Relaxed structures from a DFT study of an ordered monolayer of the alcohol C4H10O (R-OH → RO* + H*, R = butyl, H* on a surface anion) on bare monoclinic HfO2(001)

They can include metastable forms, forms that only their symmetry keeps from distorting, and reference structures, such as a clean host or a free molecule. Many lattices were held, and may come from another functional. Learned potentials proposed many of the starting structures, and made any amorphous part.

A slab (4 C, 10 H, 8 Hf and 17 O atoms), relaxed in rev-vdW-DF2 with the first 6 atoms held:
39
Lattice="5.0895 0 0 0 5.1842 0 0 0 36" pbc="T T F"
O 4.043 3.686 1
O 1.29 1.035 1.263
Hf 2.806 4.949 1.895
Hf 0.106 2.399 2.099
O 1.55 3.67 2.667
O 3.633 1.3 2.998
O 3.938 3.973 3.566
O 0.857 1.614 4.018
Hf 2.487 2.802 4.458
Hf 4.741 0.217 4.835
O 1.26 4.195 5.267
O 3.163 1.283 5.74
O 3.624 3.817 6.131
O 0.402 0.936 6.74
Hf 2.084 4.957 7.063
Hf 4.342 2.409 7.514
O 0.885 3.545 7.905
O 2.752 1.31 8.385
O 3.211 3.964 8.699
O 5.025 1.779 9.507
Hf 1.708 2.791 9.793
Hf 3.785 0.223 10.032
O 0.529 4.45 10.577
H 1.184 5.174 10.842
O 2.341 1.238 10.94
O 3.006 3.809 11.21
H 4.961 1.985 12.455
C 2.675 3.808 12.604
H 1.908 3.032 12.772
H 2.23 4.789 12.859
H 4.671 4.26 13.305
H 3.583 1.392 13.392
C 4.425 2.105 13.417
C 3.869 3.528 13.508
H 0.747 0.786 14.454
H 3.53 3.715 14.547
C 0.263 1.766 14.586
H 1.06 2.518 14.704
H 4.788 1.737 15.533

A slab (4 C, 10 H, 8 Hf and 17 O atoms), relaxed in rev-vdW-DF2 with the first 6 atoms held:
39
Lattice="5.0895 0 0 0 5.1842 0 0 0 36" pbc="T T F"
O 4.043 3.686 1
O 1.29 1.035 1.263
Hf 2.806 4.949 1.895
Hf 0.106 2.399 2.099
O 1.55 3.67 2.667
O 3.633 1.3 2.998
O 3.94 3.971 3.565
O 0.858 1.61 4.017
Hf 2.492 2.796 4.457
Hf 4.746 0.212 4.835
O 1.262 4.187 5.268
O 3.166 1.277 5.739
O 3.627 3.81 6.129
O 0.407 0.932 6.738
Hf 2.088 4.951 7.064
Hf 4.346 2.405 7.515
O 0.884 3.546 7.913
O 2.758 1.306 8.386
O 3.212 3.958 8.691
O 5.038 1.764 9.505
Hf 1.717 2.778 9.795
Hf 3.798 0.21 10.029
O 0.54 4.439 10.593
O 2.368 1.23 10.948
H 1.201 5.147 10.878
O 3.021 3.794 11.187
H 4.538 2.194 12.458
C 2.926 3.596 12.601
H 2.077 2.92 12.802
H 2.705 4.568 13.089
C 4.198 2.971 13.168
H 5.004 3.725 13.214
H 0.54 0.928 14.381
H 3.171 1.581 14.453
C 3.974 2.335 14.54
C 0.148 1.676 15.092
H 0.943 2.42 15.261
H 3.607 3.096 15.254
H 5.047 1.165 16.048

A slab (4 C, 10 H, 8 Hf and 17 O atoms), relaxed in rev-vdW-DF2 with the first 6 atoms held:
39
Lattice="5.0895 0 0 0 5.1842 0 0 0 36" pbc="T T F"
O 4.043 3.686 1
O 1.29 1.035 1.263
Hf 2.806 4.949 1.895
Hf 0.106 2.399 2.099
O 1.55 3.67 2.667
O 3.633 1.3 2.998
O 3.939 3.972 3.565
O 0.856 1.614 4.019
Hf 2.489 2.8 4.457
Hf 4.743 0.215 4.835
O 1.264 4.196 5.264
O 3.164 1.282 5.741
O 3.627 3.815 6.129
O 0.401 0.929 6.743
Hf 2.085 4.952 7.062
Hf 4.344 2.408 7.513
O 0.891 3.535 7.897
O 2.755 1.305 8.389
O 3.213 3.96 8.696
O 5.032 1.779 9.509
Hf 1.714 2.788 9.794
Hf 3.787 0.226 10.026
O 0.54 4.452 10.55
H 1.19 5.168 10.842
O 2.361 1.247 10.955
O 3.007 3.815 11.203
C 2.797 3.822 12.616
H 2.491 2.803 12.922
H 1.971 4.521 12.857
H 4.381 0.054 13.014
H 4.869 3.539 13.146
C 4.049 4.242 13.374
C 3.81 4.318 14.882
H 2.992 5.032 15.084
H 3.458 3.334 15.247
H 0.331 0.536 15.319
H 0.787 4.011 15.505
C 5.059 4.734 15.656
H 4.865 4.8 16.737

A slab (8 C, 20 H, 24 Hf and 50 O atoms), relaxed in rev-vdW-DF2 with the first 18 atoms held:
102
Lattice="-10.179 5.1842 0 -5.0895 -5.1842 0 0 0 36" pbc="T T F"
O -11.226 -1.498 1
O -6.136 -1.498 1
O -11.226 3.686 1
O -13.978 1.035 1.263
O -8.889 1.035 1.263
O -3.799 1.035 1.263
Hf -12.462 -0.235 1.895
Hf -7.373 -0.235 1.895
Hf -2.283 -0.235 1.895
Hf -4.983 -2.785 2.099
Hf -10.072 2.399 2.099
Hf -4.983 2.399 2.099
O -8.629 -1.515 2.667
O -3.539 -1.515 2.667
O -8.629 3.67 2.667
O -6.546 -3.885 2.998
O -11.635 1.299 2.998
O -6.546 1.299 2.998
O -11.33 -1.224 3.578
O -6.247 -1.216 3.58
O -11.331 3.975 3.562
O -4.229 -3.571 4.005
O -9.311 1.6 4.011
O -4.222 1.595 3.997
Hf -2.612 -2.374 4.447
Hf -7.694 -2.395 4.464
Hf -7.694 2.801 4.472
Hf -5.44 -4.953 4.826
Hf -10.515 0.208 4.833
Hf -5.433 0.221 4.833
O -8.938 -1.038 5.304
O -3.85 -1.012 5.286
O -8.914 4.212 5.253
O -7.014 -3.902 5.729
O -12.087 1.298 5.73
O -7.004 1.279 5.749
O -1.478 -1.347 6.11
O -11.656 -1.359 6.175
O -6.559 -1.368 6.176
O -4.673 -4.219 6.724
O -9.751 0.949 6.695
O -4.638 0.981 6.696
Hf -8.103 -0.25 7.087
Hf -13.205 -0.229 7.072
Hf -3.004 -0.237 7.084
Hf -10.966 2.395 7.426
Hf -5.817 2.377 7.534
Hf -5.831 -2.773 7.555
O -9.325 3.534 7.836
O -4.195 -1.632 7.968
O -9.382 -1.528 8.019
O -7.344 -3.948 8.373
O -12.5 1.305 8.357
O -7.427 1.275 8.387
O -1.841 -1.273 8.712
O -12.118 -1.26 8.8
O -7.006 -1.253 8.782
O -5.049 1.629 9.377
O -10.16 1.654 9.366
O -5.075 -3.467 9.536
Hf -8.535 2.747 9.698
Hf -3.311 -2.464 9.808
Hf -8.591 -2.281 9.926
Hf -11.3 0.172 9.999
Hf -1.301 0.24 10.036
Hf -6.379 0.255 10.074
O -4.572 -0.808 10.621
O -9.521 4.381 10.585
O -9.998 -1.078 10.754
H -13.968 -0.067 10.861
H -3.922 -0.107 10.915
O -2.685 1.306 10.942
O -12.769 1.088 10.95
O -7.476 1.684 10.966
O -2.05 -1.408 11.193
O -7.366 -1.119 11.31
H -5.434 -2.742 12.524
C -2.194 -1.511 12.622
C -7.736 -1.006 12.696
H -2.814 -2.397 12.839
H -8.535 -1.741 12.903
H -8.155 0.003 12.857
H -10.499 2.651 12.883
H -2.728 -0.613 12.991
H -10.389 4.405 13.078
C -11.022 3.529 13.308
H -5.768 -0.5 13.443
H -6.767 -3.406 13.47
C -5.95 -2.663 13.499
C -6.553 -1.261 13.619
H -4.477 -3.95 14.486
C -4.989 -2.986 14.642
H -4.213 -2.21 14.745
H -6.912 -1.101 14.654
C -11.151 3.372 14.823
H -11.801 2.507 15.05
H -9.286 2.285 15.119
H -1.481 -0.924 15.243
H -9.133 4.045 15.305
C -9.794 3.185 15.5
H -5.525 -3.043 15.604
H -9.896 3.08 16.591

A slab (8 C, 20 H, 24 Hf and 50 O atoms), relaxed in rev-vdW-DF2 with the first 18 atoms held:
102
Lattice="-10.179 5.1842 0 -5.0895 -5.1842 0 0 0 36" pbc="T T F"
O -11.226 -1.498 1
O -6.136 -1.498 1
O -11.226 3.686 1
O -13.978 1.035 1.263
O -8.889 1.035 1.263
O -3.799 1.035 1.263
Hf -12.462 -0.235 1.895
Hf -7.373 -0.235 1.895
Hf -2.283 -0.235 1.895
Hf -4.983 -2.785 2.099
Hf -10.072 2.399 2.099
Hf -4.983 2.399 2.099
O -8.629 -1.515 2.667
O -3.539 -1.515 2.667
O -8.629 3.67 2.667
O -6.546 -3.885 2.998
O -11.635 1.299 2.998
O -6.546 1.299 2.998
O -11.334 -1.209 3.572
O -6.239 -1.218 3.558
O -11.334 3.959 3.59
O -4.219 -3.593 4.007
O -9.312 1.597 4
O -4.221 1.608 3.997
Hf -7.695 -2.381 4.448
Hf -2.606 -2.393 4.476
Hf -7.69 2.791 4.457
Hf -5.419 -4.979 4.839
Hf -10.532 0.228 4.84
Hf -5.424 0.219 4.814
O -8.937 -1.001 5.278
O -3.821 -0.99 5.262
O -8.943 4.135 5.311
O -6.994 -3.901 5.735
O -7 1.277 5.718
O -12.104 1.278 5.757
O -11.652 -1.36 6.136
O -6.566 -1.369 6.11
O -1.481 -1.368 6.208
O -4.654 -4.242 6.697
O -9.737 1.008 6.718
O -4.655 0.96 6.681
Hf -13.193 -0.272 7.095
Hf -8.077 -0.219 7.051
Hf -3.034 -0.239 7.092
Hf -5.892 -2.825 7.444
Hf -5.79 2.423 7.507
Hf -10.929 2.399 7.569
O -4.26 -1.652 7.854
O -9.308 -1.548 7.94
O -9.37 3.628 8.042
O -7.476 -3.851 8.346
O -12.506 1.244 8.405
O -7.369 1.277 8.351
O -12.002 -1.297 8.73
O -6.938 -1.252 8.707
O -1.948 -1.247 8.873
O -5.104 -3.614 9.382
O -5.047 1.702 9.384
O -10.158 1.652 9.496
Hf -8.352 2.572 9.715
Hf -3.549 -2.365 9.757
Hf -8.504 -2.333 9.802
Hf -6.174 0.122 10.058
Hf -11.633 0.302 10.091
Hf -1.386 0.328 10.095
O -4.506 -0.894 10.602
O -9.928 -0.876 10.744
O -13.234 -0.917 10.91
O -7.414 1.406 10.98
O -2.72 1.377 10.963
O -12.624 1.738 11.013
O -7.303 -1.255 11.229
H -9.296 -0.334 11.269
H -14.008 -0.605 11.45
O -0.555 -0.561 11.668
H -9.828 2.009 12.459
H -5.725 -2.89 12.602
C -7.304 -1.431 12.657
H -8.116 -2.133 12.92
H -2.048 -1.291 12.914
H -5.17 -1.247 12.936
C -1.073 -0.774 12.995
H -7.521 -0.453 13.123
C -5.972 -1.97 13.163
H -11.264 1.701 13.446
H -1.252 0.214 13.458
C -10.237 2.107 13.483
H -9.302 4.042 13.847
C -10.311 3.587 13.861
H -9.404 0.224 14.22
H -8.329 1.629 14.428
C -9.381 1.299 14.455
H -4.346 -3.703 14.609
C -5.99 -2.27 14.662
H -6.779 -3.012 14.884
H -10.672 3.669 14.905
H -3.845 -2.04 14.98
C -4.637 -2.788 15.152
H -6.263 -1.356 15.221
H -9.745 1.418 15.489
H -4.653 -3.023 16.227

A slab (8 C, 20 H, 24 Hf and 50 O atoms), relaxed in rev-vdW-DF2 with the first 18 atoms held:
102
Lattice="-10.179 5.1842 0 -5.0895 -5.1842 0 0 0 36" pbc="T T F"
O -11.226 -1.498 1
O -6.136 -1.498 1
O -11.226 3.686 1
O -13.978 1.035 1.263
O -8.889 1.035 1.263
O -3.799 1.035 1.263
Hf -12.462 -0.235 1.895
Hf -7.373 -0.235 1.895
Hf -2.283 -0.235 1.895
Hf -4.983 -2.785 2.099
Hf -10.072 2.399 2.099
Hf -4.983 2.399 2.099
O -8.629 -1.515 2.667
O -3.539 -1.515 2.667
O -8.629 3.67 2.667
O -6.546 -3.885 2.998
O -11.635 1.299 2.998
O -6.546 1.299 2.998
O -11.33 -1.223 3.577
O -6.247 -1.216 3.581
O -11.332 3.975 3.562
O -4.228 -3.572 4.004
O -9.31 1.599 4.01
O -4.221 1.595 3.997
Hf -2.613 -2.374 4.447
Hf -7.694 -2.396 4.466
Hf -7.693 2.799 4.47
Hf -5.441 -4.953 4.826
Hf -10.515 0.209 4.833
Hf -5.431 0.22 4.834
O -8.939 -1.038 5.305
O -3.851 -1.014 5.289
O -8.915 4.209 5.253
O -7.014 -3.903 5.732
O -12.086 1.297 5.728
O -7.003 1.278 5.748
O -1.479 -1.347 6.11
O -11.655 -1.359 6.173
O -6.56 -1.37 6.177
O -4.671 -4.218 6.719
O -9.749 0.954 6.694
O -4.638 0.982 6.696
Hf -13.205 -0.229 7.068
Hf -8.1 -0.249 7.086
Hf -3.006 -0.239 7.09
Hf -10.966 2.398 7.425
Hf -5.812 2.38 7.533
Hf -5.833 -2.778 7.556
O -9.33 3.541 7.84
O -4.202 -1.636 7.972
O -9.381 -1.52 8.021
O -7.347 -3.946 8.381
O -12.497 1.305 8.352
O -7.421 1.273 8.385
O -1.855 -1.266 8.708
O -12.119 -1.263 8.791
O -6.998 -1.254 8.787
O -5.039 1.631 9.374
O -10.161 1.655 9.37
O -5.066 -3.488 9.533
Hf -8.532 2.744 9.694
Hf -3.306 -2.476 9.809
Hf -8.584 -2.277 9.931
Hf -11.298 0.163 9.989
Hf -1.304 0.24 10.05
Hf -6.368 0.26 10.069
O -4.558 -0.819 10.62
O -9.524 4.36 10.606
O -10.008 -1.087 10.754
H -13.971 -0.087 10.876
O -12.769 1.076 10.941
H -3.916 -0.156 10.994
O -2.663 1.333 10.955
O -7.463 1.694 10.959
O -2.023 -1.431 11.201
O -7.391 -1.081 11.311
H -10.933 2.635 12.397
C -11.783 3.337 12.51
C -7.826 -0.871 12.666
H -8.526 -0.019 12.673
H -5.287 -2.08 12.788
H -0.359 -0.124 12.893
H -2.426 -2.41 12.983
H -8.375 -1.773 12.996
H -6.08 0.267 13.222
C -1.181 -0.679 13.387
H -2.021 0.029 13.502
C -6.648 -0.611 13.59
C -5.716 -1.808 13.769
H -6.311 -2.677 14.101
H -4 -0.655 14.455
H -7.057 -0.31 14.574
H -10.072 3.267 14.6
C -4.604 -1.52 14.775
C -10.87 4.016 14.752
H -3.927 -2.379 14.895
H -14.585 0.47 15.16
H -11.694 3.49 15.266
C -0.168 -0.04 15.638
H -6.037 -4.467 15.823
H -5.019 -1.283 15.768
H -10.008 4.766 16.613
